Relaxed point defects in YBiO4 (P2/c)

Each is one defect in a periodic cell, named by the atoms that it adds and removes. Nearby atoms may have rearranged, and its site needn't be the most stable one. Unless it was free, the lattice is the bulk crystal's, which may come from another functional.

O in place of one Bi atom (Bi11O49Y12, charge -2, atomic moments summing to 0.9 μB), loosely relaxed in r2SCAN:
72
Lattice="5.7394 -5.5092 -5.3808 5.7394 5.5092 -5.3808 4.2736 0 10.9626" pbc="T T T"
O 10.011 -0.327 -8.454
Y 11.078 -1.352 -6.692
Bi 8.477 1.582 -6.667
O 9.947 0.435 -5.834
O 6.858 -3.102 -5.622
O 7.01 2.495 -5.526
O 12.116 -0.369 -4.882
O 7.408 -0.195 -4.774
Y 5.673 -4.15 -3.974
O 8.243 -0.965 -3.984
Y 5.598 1.347 -3.988
Y 10.883 1.349 -3.98
Bi 8.24 4.097 -3.975
O 9.076 -0.193 -3.193
O 4.369 -0.371 -3.088
O 6.879 2.976 -2.803
O 4.086 2.458 -2.718
O 4.07 -2.987 -2.579
O 6.738 -2.681 -2.518
O 6.943 -5.382 -2.35
O 9.623 -3.099 -2.35
O 9.463 2.502 -2.446
O 11.869 0.322 -2.196
O 6.536 0.432 -2.135
Bi 8.002 -3.889 -1.347
Y 5.403 -1.352 -1.274
Bi 8.003 1.578 -1.301
Y 10.614 -1.384 -1.245
Bi 2.744 1.618 -1.238
O 9.26 0.278 -0.337
O 3.815 0.133 -0.241
O 14.453 0.305 -0.176
O 4.005 2.833 -0.066
O 6.673 2.523 -0.01
O 6.655 -3.049 0.13
O 11.808 2.474 0.062
O 3.857 -2.528 0.217
O 9.21 -2.475 0.268
O 9.231 3.004 0.263
O 1.12 -0.332 0.381
O 6.481 -0.323 0.481
O 11.723 -0.341 0.518
Y 5.074 1.361 1.387
Bi 7.769 3.956 1.412
Bi 7.75 -1.588 1.475
Bi 13.007 -1.587 1.521
Y 10.38 1.258 1.498
O 3.898 -0.334 2.408
O 9.039 -0.343 2.472
O 8.974 5.224 2.488
O 11.548 -2.476 2.728
O 6.39 3.035 2.691
O 11.529 3.003 2.734
O 6.348 -2.486 2.767
O 8.949 2.475 2.929
O 8.904 -3.03 2.966
O 6.309 0.304 3.171
O 11.503 0.275 3.329
Bi 7.46 -3.957 4.193
Y 10.143 -1.383 4.238
Y 4.893 -1.282 4.185
Bi 7.559 1.556 4.181
Y 10.126 4.227 4.19
O 3.418 0.291 5.171
O 8.884 0.319 5.19
O 6.111 2.478 5.407
O 8.669 3.024 5.609
O 8.63 -2.476 5.685
O 6.042 -0.287 5.889
Y 4.64 1.302 6.88
Bi 7.25 -1.555 6.963
O 5.862 0.291 8.586

O in place of one Bi atom (Bi11O49Y12, charge -4, atomic moments summing to 0.9 μB), loosely relaxed in r2SCAN:
72
Lattice="5.7394 -5.5092 -5.3808 5.7394 5.5092 -5.3808 4.2736 0 10.9626" pbc="T T T"
O 10.051 -0.42 -8.477
Bi 8.406 1.307 -6.423
O 10.116 0.385 -5.776
O 6.861 -3.14 -5.636
O 7.031 2.643 -5.601
O 7.204 -0.002 -5.209
O 12.411 -0.25 -5.026
Y 5.696 1.244 -4.064
Y 5.61 -4.238 -4.048
Y 10.867 1.358 -3.853
Bi 8.233 4.101 -3.937
O 4.387 -0.445 -3.105
O 8.006 -1.942 -2.9
O 6.878 2.888 -2.868
O 6.761 -2.631 -2.72
O 9.428 0.158 -2.669
O 4.085 2.401 -2.744
O 9.099 -2.887 -2.593
O 3.967 -3.072 -2.454
O 6.788 -5.439 -2.437
O 9.446 2.754 -2.393
O 12.06 0.338 -2.209
O 6.503 0.347 -2.126
Bi 8.127 1.398 -1.459
Y 10.532 -1.218 -1.302
Bi 2.751 1.623 -1.264
Y 5.382 4.063 -1.349
Y 5.292 -1.357 -1.214
Bi 7.869 -4.213 -1.08
O 3.843 0.131 -0.288
O 14.45 0.28 -0.169
O 6.786 2.482 -0.097
O 4.024 2.825 -0.083
O 9.051 0.204 -0.024
O 11.844 2.447 0.034
O 6.57 -2.92 0.107
O 3.848 -2.567 0.324
O 9.232 -2.504 0.267
O 1.183 -0.287 0.341
O 9.333 3.016 0.307
O 6.344 -0.333 0.547
O 11.672 -0.35 0.462
Y 5.09 1.377 1.299
Bi 7.81 -1.496 1.402
Bi 7.801 3.868 1.418
Bi 12.976 -1.575 1.488
Y 10.377 1.282 1.515
O 3.789 -0.159 2.447
O 6.179 3.128 2.546
O 9.003 5.195 2.464
O 8.993 -0.319 2.602
O 11.368 3.073 2.626
O 11.568 -2.462 2.736
O 6.449 -2.415 2.771
O 8.795 2.469 2.927
O 9.002 -3.037 2.953
O 11.63 0.279 3.09
O 6.174 0.439 3.159
Bi 7.563 -3.886 4.17
Y 4.954 -1.264 4.193
Y 10.133 4.227 4.182
Y 10.267 -1.281 4.314
Bi 7.5 1.501 4.26
O 3.701 0.252 5.208
O 8.856 0.318 5.18
O 6.063 2.51 5.379
O 8.647 3.007 5.598
O 8.658 -2.501 5.714
O 6.205 -0.26 5.86
Y 4.689 1.285 6.911
Bi 7.235 -1.632 7.017
O 5.891 0.271 8.58

Y in place of one O atom (Bi12O47Y13, charge +1), loosely relaxed in r2SCAN:
72
Lattice="5.7394 -5.5092 -5.3808 5.7394 5.5092 -5.3808 4.2736 0 10.9626" pbc="T T T"
O 9.991 -0.21 -8.421
Y 10.784 -1.412 -6.688
Bi 8.368 1.426 -6.644
O 9.875 0.351 -5.705
O 6.976 -2.884 -5.46
O 7.092 2.632 -5.3
O 9.548 -2.577 -5.223
O 7.176 -0.178 -5.157
O 12.375 -0.466 -5.142
Y 5.443 -4.089 -4.103
Y 5.574 1.334 -4.001
Bi 8.164 -1.564 -3.95
Y 10.777 1.322 -3.904
O 4.407 -0.359 -3.101
O 9.438 -0.262 -2.943
O 6.724 -2.589 -2.783
O 6.746 4.069 -2.845
O 9.384 -2.927 -2.598
O 4.059 2.461 -2.566
O 4.045 -3.009 -2.506
O 6.773 0.131 -2.458
O 12.205 0.152 -2.428
O 9.081 2.443 -2.35
Y 5.342 -1.383 -1.326
Y 10.65 -1.354 -1.31
Bi 2.621 1.492 -1.271
Bi 8.007 -3.864 -1.244
Y 8.129 4.135 -1.191
Bi 7.95 1.09 -1.127
O 6.425 2.382 -0.537
O 9.561 0.291 -0.268
O 14.625 0.387 -0.29
O 3.934 0.141 -0.235
O 6.548 -2.931 0.137
O 9.146 -2.56 0.136
O 3.96 -2.549 0.201
O 1.311 0.015 0.221
O 11.691 2.69 0.178
O 6.742 -0.221 0.302
O 11.949 -0.069 0.328
O 8.835 2.857 0.472
Bi 2.573 -1.339 1.09
Y 5.153 1.343 1.353
Bi 7.734 -1.7 1.491
Bi 12.888 -1.452 1.606
Y 10.305 1.338 1.576
Bi 7.694 4.088 1.834
O 9.057 -0.412 2.383
O 9.292 5.135 2.441
O 3.742 -0.363 2.521
O 6.158 2.992 2.527
O 11.514 -2.619 2.773
O 6.224 -2.535 2.753
O 8.785 -3.083 2.896
O 11.486 2.86 2.939
O 6.439 0.369 3.024
O 11.596 0.087 3.073
O 8.78 2.584 3.116
Y 10.092 -1.357 4.195
Y 5.331 -1.095 4.17
Bi 7.367 -3.967 4.329
Y 10.099 4.193 4.311
Bi 7.52 1.518 4.404
O 3.734 0.147 5.131
O 9.132 0.463 5.066
O 6.028 2.623 5.372
O 8.522 -2.468 5.679
O 6.445 0.007 5.764
O 8.601 3.041 5.784
Y 4.68 1.29 6.838
Bi 7.155 -1.519 7.118
O 5.961 0.066 8.455

Y in place of one O atom (Bi12O47Y13, charge +3), loosely relaxed in r2SCAN:
72
Lattice="5.7394 -5.5092 -5.3808 5.7394 5.5092 -5.3808 4.2736 0 10.9626" pbc="T T T"
O 9.967 -0.259 -8.39
Y 10.796 -1.447 -6.671
Bi 8.444 1.467 -6.643
O 9.879 0.346 -5.703
O 6.997 -2.933 -5.524
O 7.086 2.599 -5.47
O 9.564 -2.587 -5.222
O 12.351 -0.428 -5.108
O 7.168 -0.198 -5.112
Y 5.459 -4.107 -4.109
Y 5.6 1.355 -4.03
Bi 8.183 -1.574 -3.949
Y 10.818 1.328 -3.899
O 4.327 -0.346 -3.071
O 9.366 -0.214 -2.889
O 6.748 3.699 -2.896
O 6.701 -2.545 -2.832
O 9.385 -2.897 -2.6
O 4.082 -3.032 -2.509
O 4.106 2.415 -2.541
O 6.668 0.199 -2.425
O 12.149 0.186 -2.344
O 9.229 2.472 -2.266
Y 5.352 -1.357 -1.316
Y 10.658 -1.355 -1.264
Bi 2.655 1.53 -1.297
Bi 8.013 -3.847 -1.235
Bi 7.989 1.088 -1.212
Y 8.088 4.15 -1.212
O 6.593 2.453 -0.404
O 3.871 0.157 -0.243
O 9.455 0.227 -0.186
O 14.43 0.309 -0.187
O 6.554 -2.881 0.132
O 11.814 2.497 0.069
O 3.94 -2.571 0.195
O 9.162 -2.553 0.156
O 6.691 -0.186 0.306
O 1.209 -0.041 0.297
O 11.75 -0.281 0.479
O 9.082 3.079 0.453
Bi 2.529 -1.37 1.064
Bi 7.76 -1.609 1.449
Y 5.141 1.321 1.382
Bi 12.977 -1.51 1.522
Y 10.342 1.347 1.541
Bi 7.727 4.065 1.794
O 3.665 -0.373 2.49
O 8.966 -0.308 2.47
O 6.219 2.97 2.567
O 6.329 -2.535 2.742
O 11.582 -2.509 2.717
O 11.519 3.018 2.778
O 8.903 -3.001 2.904
O 6.317 0.319 3.083
O 8.836 2.571 3.079
O 11.519 0.283 3.184
Bi 7.49 -3.919 4.17
Y 10.143 -1.299 4.184
Y 5.241 -1.244 4.223
Bi 7.528 1.477 4.281
Y 10.101 4.248 4.253
O 3.712 0.206 5.087
O 8.991 0.388 5.143
O 6.086 2.515 5.331
O 8.619 -2.474 5.658
O 8.663 3.028 5.748
O 6.323 -0.174 5.828
Y 4.694 1.291 6.819
Bi 7.257 -1.579 7.023
O 3.383 -0.21 7.905
O 5.842 0.226 8.544

Y in place of one O atom (Bi12O47Y13, charge +5), loosely relaxed in r2SCAN:
72
Lattice="5.7394 -5.5092 -5.3808 5.7394 5.5092 -5.3808 4.2736 0 10.9626" pbc="T T T"
O 9.903 -0.236 -8.366
Y 10.704 -1.478 -6.671
Bi 8.475 1.495 -6.737
O 9.649 0.218 -5.622
O 7.001 -2.919 -5.511
O 7.135 2.568 -5.463
O 9.571 -2.644 -5.132
O 12.248 -0.469 -5.125
O 6.971 -0.251 -5.05
Y 5.483 -4.169 -4.101
Bi 8.172 -1.52 -4.015
Y 10.826 1.247 -3.967
Y 5.559 1.348 -4.024
O 4.352 -0.375 -3.064
O 9.384 -0.279 -2.864
O 6.637 3.735 -2.922
O 6.92 -2.744 -2.735
O 4.172 -3.043 -2.51
O 9.592 -2.931 -2.502
O 6.69 0.113 -2.453
O 4.012 2.392 -2.508
O 12.203 0.194 -2.385
O 9.109 2.493 -2.382
Y 5.346 -1.398 -1.325
Bi 7.992 1.051 -1.263
Bi 8.232 -3.581 -1.161
Y 10.764 -1.275 -1.233
Bi 2.654 1.429 -1.184
Y 7.958 4.136 -1.222
O 6.587 2.382 -0.417
O 3.973 0.123 -0.224
O 9.533 0.338 -0.24
O 14.563 0.328 -0.241
O 6.612 -3.062 -0.008
O 11.773 2.54 -0.022
O 4.016 -2.588 0.203
O 9.215 -2.377 0.259
O 6.722 -0.285 0.28
O 1.337 -0.046 0.272
O 11.9 -0.172 0.44
O 9.117 3.192 0.394
Bi 2.545 -1.471 1.118
Y 5.224 1.299 1.342
Bi 12.959 -1.54 1.538
Y 10.363 1.398 1.531
Bi 7.75 -1.544 1.583
Bi 7.76 4.12 1.784
O 8.999 -0.225 2.476
O 6.216 -2.526 2.619
O 3.528 -0.311 2.556
O 6.295 2.967 2.575
O 11.497 -2.45 2.69
O 11.602 3.01 2.765
O 8.817 -2.967 2.945
O 6.348 0.273 3.06
O 8.884 2.602 3.05
O 11.45 0.318 3.225
Y 5.156 -1.258 4.149
Bi 7.479 -3.963 4.246
Y 10.108 -1.28 4.198
Bi 7.53 1.528 4.221
Y 10.153 4.233 4.245
O 3.465 0.332 5.096
O 8.822 0.333 5.209
O 6.082 2.52 5.33
O 8.598 -2.517 5.701
O 8.662 3.035 5.741
O 6.126 -0.201 5.828
Y 4.724 1.358 6.896
Bi 7.246 -1.503 6.965
O 3.454 -0.204 7.879
O 5.879 0.232 8.526

Y in place of one O atom (Bi12O47Y13, charge -1), loosely relaxed in r2SCAN:
72
Lattice="5.7394 -5.5092 -5.3808 5.7394 5.5092 -5.3808 4.2736 0 10.9626" pbc="T T T"
O 9.645 -0.151 -8.247
Bi 8.457 1.565 -6.761
Y 10.682 -1.3 -6.653
O 7.083 -3.028 -5.538
O 9.455 0.248 -5.538
O 12.105 -0.095 -5.414
O 7.077 2.522 -5.322
O 9.617 -2.556 -5.178
O 6.865 -0.4 -4.994
Bi 8.266 4.007 -4.203
Y 5.539 1.172 -4.095
Y 5.646 -4.334 -4.029
Bi 8.206 -1.545 -3.978
Y 10.867 1.258 -4.048
O 4.231 -0.351 -3.005
O 9.324 -0.201 -2.865
O 6.603 4.633 -2.855
O 6.785 -2.537 -2.789
O 8.665 2.567 -2.654
O 9.445 -2.885 -2.621
O 4.232 2.451 -2.6
O 4.283 -3.102 -2.5
O 11.994 -0.014 -2.548
O 6.648 0.291 -2.349
Y 10.666 -1.401 -1.302
Y 5.394 -1.307 -1.311
Bi 2.771 1.498 -1.332
Bi 8.031 -3.748 -1.19
Y 7.983 4.313 -1.15
Bi 7.975 1.196 -1.113
O 6.535 2.608 -0.468
O 9.506 0.208 -0.278
O 4.125 0.299 -0.304
O 9.222 2.806 -0.047
O 6.547 -2.772 0.117
O 3.943 -2.514 0.063
O 1.527 -0.094 0.109
O 14.55 -0.042 0.135
O 9.153 -2.502 0.174
O 11.922 2.571 0.257
O 11.783 -0.296 0.431
O 6.75 -0.1 0.356
Bi 13.081 -1.543 1.406
Y 5.119 1.286 1.469
Y 10.385 1.358 1.47
Bi 7.704 -1.594 1.564
Bi 7.688 4.14 1.764
O 8.972 -0.216 2.424
O 3.732 -0.386 2.488
O 6.177 -2.597 2.694
O 11.695 -2.435 2.731
O 8.918 -2.872 2.832
O 6.348 2.747 2.766
O 11.723 3.059 2.898
O 8.988 2.579 2.987
O 6.349 0.138 3.114
O 11.276 0.439 3.335
Y 10.14 -1.363 4.15
Bi 7.552 1.497 4.134
Bi 7.606 -4.197 4.183
Y 10.186 4.223 4.244
Y 5.227 -1.362 4.323
O 3.679 0.149 5.225
O 8.761 0.183 5.151
O 6.143 2.484 5.388
O 8.847 -2.608 5.747
O 8.713 2.856 5.664
O 6.212 -0.248 5.94
Bi 7.38 -1.659 6.885
Y 4.691 1.328 6.873
O 3.322 -0.079 8.157
O 5.801 0.338 8.541

Y in place of one O atom (Bi12O47Y13, charge -3), loosely relaxed in r2SCAN:
72
Lattice="5.7394 -5.5092 -5.3808 5.7394 5.5092 -5.3808 4.2736 0 10.9626" pbc="T T T"
O 9.787 0.097 -8.124
Bi 8.528 1.465 -6.835
Y 10.663 -1.32 -6.638
O 9.323 0.047 -5.469
O 7.099 2.434 -5.52
O 7.102 -2.926 -5.4
O 12.07 -0.082 -5.388
O 9.629 -2.665 -5.136
O 6.777 -0.395 -4.95
Y 10.842 1.25 -4.08
Y 5.571 1.281 -4.132
Y 5.657 -4.28 -3.997
Bi 8.239 -1.483 -3.999
O 4.417 -0.305 -3.111
O 9.51 -0.228 -2.893
O 6.546 4.762 -2.852
O 6.808 -2.528 -2.757
O 4.157 -2.879 -2.645
O 9.455 -2.828 -2.541
O 4.164 2.423 -2.514
O 8.807 2.578 -2.519
O 12.17 0.17 -2.425
O 6.768 0.302 -2.388
Y 5.415 -1.305 -1.369
Y 10.689 -1.352 -1.258
Bi 2.655 1.45 -1.268
Y 7.938 4.374 -1.27
Bi 8.08 -3.716 -1.146
Bi 7.979 1.269 -1.084
Bi 13.174 1.391 -1.028
O 6.536 2.676 -0.51
O 4.044 0.168 -0.252
O 9.425 0.182 -0.249
O 4.057 -2.81 -0.124
O 14.543 0.211 -0.053
O 1.369 0.04 0.009
O 6.587 -2.703 0.129
O 11.824 2.558 0.066
O 9.152 2.87 0.124
O 9.19 -2.529 0.302
O 11.882 -0.07 0.258
O 6.722 -0.031 0.373
Bi 2.677 -1.397 1.031
Y 5.094 1.295 1.535
Y 10.375 1.295 1.472
Bi 7.653 -1.568 1.592
Bi 12.931 -1.501 1.566
Bi 7.799 4.065 1.713
O 9.173 -0.455 2.377
O 3.826 -0.227 2.621
O 6.097 -2.583 2.679
O 11.59 2.901 2.728
O 9.257 5.237 2.679
O 6.325 2.793 2.808
O 11.487 -2.746 2.93
O 8.937 2.454 2.931
O 8.698 -3.072 2.978
O 6.522 0.119 3.08
O 11.415 0.209 3.22
Y 10.098 -1.419 4.243
Y 5.157 -1.278 4.233
Bi 7.52 1.576 4.236
Y 10.198 4.127 4.252
O 8.809 0.261 5.116
O 3.611 0.118 5.29
O 6.036 2.468 5.429
O 8.679 2.936 5.604
O 8.636 -2.586 5.674
O 6.22 -0.212 5.819
Y 4.683 1.224 6.937
Bi 7.303 -1.53 6.996
O 6.106 0.027 8.415

Y in place of one O atom (Bi12O47Y13, charge +2, atomic moments summing to 0.9 μB), loosely relaxed in r2SCAN:
72
Lattice="5.7394 -5.5092 -5.3808 5.7394 5.5092 -5.3808 4.2736 0 10.9626" pbc="T T T"
O 9.765 -0.233 -8.348
Y 10.721 -1.396 -6.684
Bi 8.425 1.509 -6.672
O 9.796 0.349 -5.678
O 7.011 -3.01 -5.538
O 7.089 2.567 -5.294
O 9.567 -2.599 -5.212
O 12.296 -0.423 -5.083
O 7.1 -0.297 -5.099
Y 5.566 -4.299 -4.044
Y 5.558 1.201 -4.049
Bi 8.183 -1.598 -3.948
Y 10.824 1.294 -3.924
O 4.306 -0.383 -3.047
O 9.401 -0.24 -2.935
O 6.736 -2.614 -2.814
O 6.665 4.574 -2.823
O 9.41 -2.895 -2.607
O 4.107 2.412 -2.568
O 4.134 -3.072 -2.514
O 8.837 2.549 -2.506
O 6.708 0.125 -2.434
O 12.179 0.081 -2.416
Y 5.363 -1.386 -1.318
Y 10.656 -1.34 -1.306
Bi 2.692 1.458 -1.281
Bi 8.051 -3.79 -1.206
Bi 7.924 1.103 -1.17
Y 8.05 4.243 -1.181
O 6.486 2.489 -0.61
O 9.623 0.439 -0.366
O 4.022 0.19 -0.273
O 14.574 0.198 -0.127
O 9.146 -2.473 0.134
O 1.428 -0.076 0.14
O 6.545 -2.862 0.159
O 3.957 -2.553 0.15
O 11.776 2.646 0.213
O 6.779 -0.155 0.302
O 11.82 -0.217 0.435
O 8.922 2.984 0.439
Bi 2.574 -1.423 1.156
Y 5.142 1.311 1.378
Bi 7.714 -1.654 1.53
Bi 12.953 -1.56 1.488
Y 10.317 1.378 1.564
Bi 7.695 4.096 1.833
O 9.038 -0.344 2.377
O 3.78 -0.365 2.487
O 9.205 5.228 2.511
O 6.232 2.908 2.559
O 6.201 -2.544 2.746
O 11.56 -2.5 2.698
O 8.84 -3.016 2.869
O 11.584 2.998 2.89
O 6.398 0.281 3.063
O 8.836 2.579 3.099
O 11.394 0.338 3.263
Y 10.133 -1.376 4.172
Y 5.269 -1.183 4.244
Bi 7.476 -4.013 4.299
Bi 7.528 1.478 4.306
Y 10.148 4.207 4.27
O 3.733 0.198 5.137
O 8.968 0.303 5.112
O 6.07 2.553 5.324
O 8.674 -2.555 5.72
O 6.383 -0.111 5.829
O 8.664 2.946 5.76
Y 4.683 1.312 6.844
Bi 7.271 -1.623 6.995
O 5.862 0.236 8.487

Y in place of one O atom (Bi12O47Y13, charge +4, atomic moments summing to 0.9 μB), loosely relaxed in r2SCAN:
72
Lattice="5.7394 -5.5092 -5.3808 5.7394 5.5092 -5.3808 4.2736 0 10.9626" pbc="T T T"
O 9.952 -0.256 -8.383
Y 10.775 -1.455 -6.669
Bi 8.449 1.467 -6.67
O 9.84 0.327 -5.693
O 6.991 -2.926 -5.5
O 7.107 2.595 -5.479
O 9.564 -2.598 -5.194
O 12.344 -0.42 -5.15
O 7.136 -0.213 -5.092
Y 5.445 -4.131 -4.11
Y 5.601 1.356 -4.021
Bi 8.17 -1.578 -3.949
Y 10.805 1.308 -3.91
O 4.351 -0.369 -3.085
O 9.378 -0.243 -2.886
O 6.723 3.678 -2.916
O 6.769 -2.654 -2.765
O 9.436 -2.906 -2.566
O 4.085 -3.026 -2.514
O 4.091 2.403 -2.529
O 6.683 0.139 -2.438
O 12.167 0.197 -2.36
O 9.215 2.458 -2.291
Y 5.332 -1.374 -1.318
Y 10.703 -1.324 -1.254
Bi 2.65 1.519 -1.266
Bi 8.101 -3.758 -1.184
Bi 7.991 1.062 -1.237
Y 8.054 4.121 -1.229
O 6.595 2.419 -0.419
O 3.883 0.149 -0.236
O 9.45 0.233 -0.18
O 14.442 0.303 -0.205
O 11.796 2.505 0.025
O 6.582 -2.934 0.088
O 3.97 -2.563 0.214
O 9.197 -2.5 0.203
O 6.68 -0.23 0.305
O 1.223 -0.038 0.287
O 9.101 3.125 0.437
O 11.773 -0.26 0.484
Bi 2.528 -1.381 1.062
Y 5.168 1.317 1.365
Bi 7.773 -1.579 1.488
Bi 12.977 -1.519 1.524
Y 10.344 1.365 1.537
Bi 7.732 4.093 1.781
O 3.609 -0.351 2.516
O 8.968 -0.269 2.493
O 6.213 3 2.532
O 6.305 -2.52 2.694
O 11.575 -2.5 2.73
O 11.521 3.02 2.76
O 8.89 -2.98 2.916
O 6.316 0.325 3.079
O 8.827 2.589 3.066
O 11.495 0.292 3.195
Bi 7.491 -3.918 4.179
Y 5.222 -1.252 4.184
Y 10.136 -1.287 4.2
Y 10.108 4.246 4.242
Bi 7.534 1.485 4.273
O 3.641 0.242 5.093
O 8.954 0.376 5.172
O 6.087 2.518 5.325
O 8.606 -2.486 5.668
O 8.667 3.024 5.749
O 6.259 -0.18 5.821
Y 4.722 1.324 6.859
Bi 7.244 -1.558 7.008
O 3.407 -0.198 7.884
O 5.862 0.226 8.543

Y in place of one O atom (Bi12O47Y13, charge +6, atomic moments summing to 0.9 μB), loosely relaxed in r2SCAN:
72
Lattice="5.7394 -5.5092 -5.3808 5.7394 5.5092 -5.3808 4.2736 0 10.9626" pbc="T T T"
O 10.031 -0.329 -8.411
Bi 8.462 1.54 -6.671
Y 10.679 -1.527 -6.589
O 9.618 0.184 -5.621
O 7 -2.912 -5.53
O 7.113 2.586 -5.391
O 9.543 -2.698 -5.089
O 12.219 -0.477 -5.076
O 6.944 -0.24 -5.067
Y 5.532 -4.14 -4.114
Bi 8.166 -1.488 -4.031
Y 10.872 1.211 -4
Y 5.509 1.297 -4.032
O 4.326 -0.406 -3.059
O 9.374 -0.259 -2.865
O 6.526 3.981 -2.913
O 6.945 -2.723 -2.736
O 4.178 -3.108 -2.523
O 9.628 -2.921 -2.485
O 6.676 0.113 -2.46
O 3.998 2.382 -2.499
O 8.903 2.571 -2.48
O 12.22 0.187 -2.378
Y 5.355 -1.414 -1.342
Bi 7.965 1.059 -1.26
Y 10.767 -1.259 -1.242
Bi 2.646 1.402 -1.175
Y 7.933 4.217 -1.198
Bi 8.255 -3.517 -1.147
O 6.572 2.416 -0.469
O 9.606 0.455 -0.322
O 3.974 0.084 -0.214
O 14.573 0.327 -0.222
O 6.62 -3.051 0.002
O 11.786 2.543 0.011
O 4.012 -2.625 0.164
O 9.216 -2.313 0.269
O 6.742 -0.266 0.268
O 1.36 -0.049 0.271
O 11.916 -0.176 0.439
O 9.111 3.209 0.365
Bi 2.596 -1.455 1.115
Y 5.2 1.272 1.376
Bi 12.925 -1.59 1.522
Y 10.382 1.383 1.542
Bi 7.727 -1.531 1.609
Bi 7.775 4.102 1.799
O 9.035 -0.227 2.446
O 6.179 -2.535 2.624
O 3.559 -0.293 2.557
O 6.311 2.94 2.582
O 11.479 -2.474 2.683
O 11.605 2.987 2.817
O 8.795 -2.967 2.937
O 6.371 0.229 3.055
O 8.901 2.588 3.05
O 11.634 0.242 3.173
Y 5.15 -1.263 4.176
Y 10.117 -1.288 4.178
Bi 7.521 1.523 4.207
Bi 7.486 -3.969 4.262
Y 10.144 4.231 4.265
O 3.446 0.363 5.104
O 8.84 0.333 5.164
O 6.066 2.508 5.319
O 8.608 -2.516 5.69
O 8.648 3.014 5.74
O 6.137 -0.205 5.838
Y 4.712 1.349 6.898
Bi 7.233 -1.541 6.962
O 3.465 -0.219 7.888
O 5.866 0.22 8.531

Y in place of one Bi atom (Bi11O48Y13, charge -2), loosely relaxed in r2SCAN:
72
Lattice="5.7394 -5.5092 -5.3808 5.7394 5.5092 -5.3808 4.2736 0 10.9626" pbc="T T T"
O 10.035 -0.37 -8.428
Bi 8.418 1.45 -6.586
O 9.759 0.226 -5.638
O 6.983 -2.98 -5.499
O 7.049 2.604 -5.52
O 9.674 -2.591 -5.299
O 6.997 -0.101 -5.162
O 12.125 -0.421 -4.864
Y 5.601 1.278 -4.083
Y 5.625 -4.191 -3.951
Y 8.241 -1.428 -3.982
Bi 8.241 3.978 -3.982
Y 10.884 1.278 -3.883
O 4.362 -0.422 -3.107
O 9.493 -0.104 -2.81
O 6.839 2.941 -2.819
O 6.807 -2.593 -2.667
O 4.11 2.439 -2.636
O 4.053 -3.08 -2.488
O 9.497 -2.979 -2.472
O 9.431 2.603 -2.448
O 6.728 0.226 -2.332
O 6.771 -5.287 -2.234
O 12.088 0.315 -2.193
Bi 8.063 1.452 -1.38
Bi 8.005 -3.893 -1.34
Y 5.361 -1.391 -1.288
Y 10.622 -1.252 -1.257
Y 5.383 4.118 -1.299
Bi 2.739 1.616 -1.247
O 3.979 0.225 -0.356
O 9.219 0.292 -0.16
O 14.553 0.353 -0.179
O 6.687 2.429 -0.1
O 6.633 -3.068 0.046
O 11.814 2.502 0.038
O 3.905 -2.568 0.234
O 9.202 -2.467 0.232
O 9.243 3.031 0.254
O 1.252 -0.252 0.4
O 6.452 -0.368 0.458
O 11.773 -0.297 0.498
Y 5.119 1.319 1.364
Bi 7.805 3.943 1.423
Bi 7.763 -1.582 1.459
Bi 12.994 -1.582 1.536
Y 10.38 1.309 1.498
O 3.758 -0.256 2.39
O 8.985 -0.297 2.495
O 9.047 5.204 2.454
O 6.354 -2.465 2.744
O 6.377 3.024 2.663
O 11.514 3.031 2.742
O 11.558 -2.468 2.765
O 8.927 -3.007 2.948
O 8.942 2.502 2.955
O 11.541 0.291 3.153
O 6.205 0.353 3.175
Bi 7.534 -3.902 4.224
Y 4.876 -1.249 4.162
Bi 7.485 1.608 4.151
Y 10.141 4.26 4.213
Y 10.135 -1.252 4.251
O 3.441 0.32 5.145
O 8.673 0.317 5.186
O 6.09 2.502 5.426
O 8.666 3.044 5.633
O 8.641 -2.484 5.713
O 5.974 -0.304 5.919
Y 4.639 1.312 6.878
Bi 7.213 -1.567 6.956
O 5.839 0.319 8.611

Y in place of one Bi atom (Bi11O48Y13, charge -1, atomic moments summing to 0.8 μB), loosely relaxed in r2SCAN:
72
Lattice="5.7394 -5.5092 -5.3808 5.7394 5.5092 -5.3808 4.2736 0 10.9626" pbc="T T T"
O 9.998 -0.331 -8.405
Y 11.087 -1.357 -6.668
Bi 8.474 1.553 -6.662
O 9.687 0.25 -5.623
O 6.987 -3.004 -5.506
O 7.059 2.549 -5.493
O 9.664 -2.593 -5.308
O 6.905 -0.196 -5.089
O 12.134 -0.384 -4.869
Y 5.585 1.296 -4.078
Y 5.646 -4.199 -3.965
Y 8.233 -1.489 -3.984
Bi 8.242 3.961 -3.984
Y 10.906 1.304 -3.891
O 4.352 -0.386 -3.1
O 9.588 -0.203 -2.89
O 6.833 2.964 -2.777
O 6.813 -2.596 -2.659
O 4.121 2.458 -2.631
O 4.117 -3.036 -2.534
O 9.491 -3.003 -2.465
O 9.423 2.543 -2.478
O 6.805 0.247 -2.345
O 6.764 -5.28 -2.229
O 12.079 0.316 -2.176
Bi 8.001 -3.904 -1.321
Y 5.395 -1.356 -1.299
Bi 2.743 1.607 -1.265
Bi 8.003 1.56 -1.303
Y 10.652 -1.29 -1.231
O 3.981 0.23 -0.355
O 9.249 0.306 -0.268
O 14.539 0.334 -0.168
O 6.619 2.474 -0.052
O 6.624 -3.047 0.042
O 11.819 2.511 0.052
O 3.913 -2.545 0.193
O 9.194 -2.475 0.233
O 9.189 3.012 0.232
O 1.241 -0.29 0.404
O 6.49 -0.328 0.437
O 11.759 -0.297 0.543
Y 5.097 1.311 1.38
Bi 7.786 3.961 1.447
Bi 7.752 -1.584 1.453
Bi 13.006 -1.583 1.542
Y 10.381 1.301 1.495
O 3.764 -0.292 2.391
O 9.003 -0.295 2.444
O 9.049 5.205 2.462
O 6.348 -2.467 2.741
O 6.366 3.022 2.676
O 11.567 -2.476 2.764
O 11.562 3.013 2.762
O 8.916 -3.007 2.947
O 8.935 2.512 2.939
O 6.218 0.334 3.165
O 11.515 0.306 3.245
Bi 7.484 1.6 4.144
Bi 7.535 -3.909 4.232
Y 4.875 -1.258 4.158
Y 10.112 -1.283 4.227
Y 10.142 4.252 4.218
O 3.448 0.309 5.149
O 8.681 0.315 5.168
O 6.1 2.499 5.428
O 8.672 3.04 5.637
O 8.651 -2.487 5.701
O 5.971 -0.306 5.915
Bi 7.232 -1.552 6.934
Y 4.64 1.312 6.88
O 5.831 0.309 8.611
